Relaxed surfaces of WCoP (Pnma)

Miller indices refer to the conventional cell with roughly a = 5.8 Å, b = 3.6 Å, c = 6.7 Å. A slab's termination, or an adsorbate's site, needn't be the most stable one. Unless it was free, the lattice is the bulk crystal's, which may come from another functional.

A (210) slab (20 Co, 20 P and 20 W atoms), relaxed in r2SCAN:
60
Lattice="6.6794 0 0 0 9.4222 0 0 0 25.1544" pbc="T T F"
P 2.497 2.078 7.344
P 0.843 6.789 7.344
W 1.29 4.236 7.826
W 2.049 8.947 7.826
Co 0.382 1.54 8.008
Co 2.958 6.251 8.008
Co 3.798 3.849 8.157
Co 6.221 8.56 8.157
W 4.484 1.129 8.523
P 5.854 3.329 8.483
W 5.535 5.84 8.523
P 4.165 8.04 8.483
P 0.758 0.261 9.688
P 2.582 4.972 9.688
W 2.18 2.421 9.846
W 1.159 7.132 9.846
Co 0.434 4.472 10.247
Co 2.906 9.184 10.247
Co 6.216 2.039 10.371
Co 3.803 6.75 10.371
W 4.489 4.064 10.716
W 5.53 8.775 10.716
P 4.152 1.559 10.941
P 5.868 6.27 10.941
P 0.801 3.168 11.932
P 2.538 7.879 11.932
W 1.119 0.616 12.155
W 2.221 5.327 12.155
Co 2.876 2.686 12.506
Co 0.463 7.397 12.506
Co 3.803 0.271 12.649
Co 6.216 4.982 12.649
W 5.561 2.34 12.999
W 4.459 7.051 12.999
P 4.141 4.5 13.222
P 5.878 9.211 13.222
P 2.528 1.397 14.214
P 0.812 6.108 14.214
W 1.149 3.603 14.438
W 2.191 8.314 14.438
Co 0.463 0.917 14.783
Co 2.877 5.628 14.783
Co 3.774 3.195 14.907
Co 6.246 7.906 14.907
W 4.499 0.535 15.308
W 5.52 5.246 15.308
P 5.921 2.695 15.466
P 4.098 7.406 15.466
W 2.195 1.827 16.632
W 1.145 6.539 16.632
P 2.514 4.339 16.671
P 0.826 9.05 16.671
Co 0.458 3.818 16.997
Co 2.881 8.529 16.997
Co 6.298 1.416 17.147
Co 3.721 6.128 17.147
W 4.63 3.432 17.329
W 5.389 8.143 17.329
P 4.183 0.878 17.81
P 5.836 5.589 17.81

A (112) slab (20 Co, 20 P and 20 W atoms), relaxed in r2SCAN:
60
Lattice="6.8554 0 0 -2.7924 9.155 0 0 0 25.0252" pbc="T T F"
P 3.15 5.884 7.12
P 2.273 2.204 7.433
P -0.245 4.51 7.442
Co 1.078 6.269 7.5
W 4.19 3.878 7.884
Co 1.49 0.115 7.988
Co 4.231 1.203 8.088
W 3.023 8.152 8.108
W -0.202 2.112 8.167
P 0.523 8.208 8.181
W -1.591 6.458 8.313
Co 1.691 4.111 8.586
Co -0.605 4.279 9.686
P 0.353 0.182 9.773
P 4.803 2.46 9.8
W 2.361 1.874 9.922
W 1.379 6.398 9.963
Co 3.839 7.211 10.344
Co -0.587 8.319 10.261
W 1.886 9.077 10.314
W 3.68 4.563 10.361
P 1.226 3.838 10.724
P -1.163 6.122 10.75
Co -0.208 2.003 10.811
Co 4.23 2.252 11.911
P 2.813 0.451 12.019
P 2.462 7.243 12.072
W -2.411 8.897 12.26
Co 1.826 5.109 12.372
W -0.752 4.214 12.452
W -0.009 7.082 12.573
Co 4.269 6.187 12.653
W 1.651 2.399 12.765
P 6.074 1.69 13.006
P 3.633 4.053 12.953
Co 1.864 9.044 13.114
Co 2.239 0.138 14.215
P 0.402 5.174 14.276
P -1.987 7.458 14.302
W 4.209 2.219 14.711
Co 2.256 4.085 14.681
W 2.414 6.733 14.664
Co -0.174 2.977 14.764
W 6.526 0.267 15.103
W 4.716 4.898 15.062
P 1.291 8.836 15.226
P 1.678 1.959 15.252
Co -0.156 7.017 15.339
Co 4.404 7.184 16.439
W 0.83 4.838 16.712
P 5.571 3.088 16.844
W 2.233 0.028 16.859
Co 4.656 0.938 16.937
W 3.071 3.144 16.918
Co 0.541 2.026 17.037
W 1.905 7.418 17.141
Co 5.017 5.027 17.525
P -0.516 6.786 17.583
P 3.822 9.091 17.592
P 2.944 5.412 17.905

A (111) slab (16 Co, 16 P and 16 W atoms), relaxed in r2SCAN:
48
Lattice="6.8554 0 0 2.0315 7.3766 0 0 0 25.8439" pbc="T T F"
Co 1.263 3.992 7.596
P 5.806 0.818 7.751
Co 3.75 1.433 7.913
W 5.733 3.181 8.049
P 3.306 3.564 8.097
P 4.562 7.125 8.397
W 1.097 1.776 8.743
P 7.063 5.067 9.018
W 2.198 6.618 9.026
Co 6.515 7.111 9.633
W 4.682 5.058 9.738
Co 2.156 4.149 9.984
W 4.126 2.285 10.279
Co 6.603 3.21 10.371
Co 2.193 0.2 10.652
P 1.601 2.281 11.122
W 6.474 0.672 11.234
P 2.809 5.885 11.302
W 7.211 5.409 11.61
P 4.028 0.102 11.788
P 5.218 3.721 11.969
Co 4.659 5.755 12.446
W 2.775 3.734 12.576
Co 7.038 2.918 12.863
Co 4.642 1.801 12.981
W 2.049 0.985 13.268
Co 2.197 6.342 13.398
P 6.462 0.998 13.875
P 7.651 4.618 14.055
W 6.499 6.687 14.234
P 4.046 6.211 14.542
W 5.205 4.048 14.61
P 3.223 2.438 14.722
Co 2.631 4.519 15.192
Co 5.076 1.509 15.473
W 0.697 2.435 15.565
Co 2.668 0.57 15.859
W 2.174 7.038 16.106
Co 7.196 4.985 16.211
W 4.658 5.478 16.818
P 6.648 7.029 16.826
W 3.727 2.944 17.101
P 2.294 4.972 17.447
P 1.518 1.156 17.747
W 5.947 1.539 17.795
Co 1.074 3.287 17.931
P 5.873 3.901 18.092
Co 3.561 0.727 18.248

A (012) slab (20 Co, 20 P and 20 W atoms), relaxed in r2SCAN:
60
Lattice="5.7506 0 0 0 10.0161 0 0 0 26.4963" pbc="T T F"
P 4.445 0.178 7.624
P 1.255 7.585 7.567
Co 0.846 9.777 7.578
W 5.639 2.508 7.803
W 0.224 5.374 8.101
Co 4.907 7.946 8.11
P 1.711 1.406 8.702
Co 1.998 3.729 8.671
P 4.065 4.026 8.732
W 2.998 6.264 8.741
W 2.742 9.105 9.024
Co 3.698 1.71 9.242
Co 0.836 7.404 9.906
W 5.582 9.944 9.888
P 1.307 5.127 10.246
P 4.461 7.6 10.181
W 0.176 2.806 10.297
Co 4.903 5.383 10.456
Co 2.029 1.011 11.016
W 3.062 3.533 11.147
P 4.174 1.24 11.385
P 1.555 8.799 11.402
W 2.69 6.469 11.588
Co 3.689 9.041 11.62
Co 0.825 4.608 12.368
W 5.564 7.186 12.422
P 4.424 4.834 12.61
P 1.334 2.364 12.653
W 0.177 0.077 12.826
Co 4.937 2.604 12.92
Co 2.062 8.249 13.576
W 3.052 0.76 13.67
P 4.209 8.489 13.843
P 1.549 6.019 13.887
W 2.689 3.667 14.074
Co 3.7 6.245 14.128
Co 0.814 1.811 14.877
W 5.565 4.384 14.909
P 4.43 2.054 15.095
P 1.299 9.612 15.111
W 0.187 7.32 15.35
Co 4.904 9.842 15.481
Co 2.028 5.47 16.04
W 3.052 8.047 16.2
P 1.586 3.253 16.316
P 4.183 5.726 16.25
W 2.706 0.909 16.608
Co 3.711 3.449 16.59
Co 0.822 9.143 17.254
W 5.617 1.748 17.472
W 0.123 4.588 17.755
P 1.189 6.827 17.764
Co 4.874 7.124 17.826
P 4.586 9.447 17.794
Co 2.032 2.907 18.386
W 3.1 5.479 18.395
W 2.763 8.345 18.693
P 1.57 0.659 18.872
Co 3.721 1.076 18.919
P 4.13 3.268 18.93
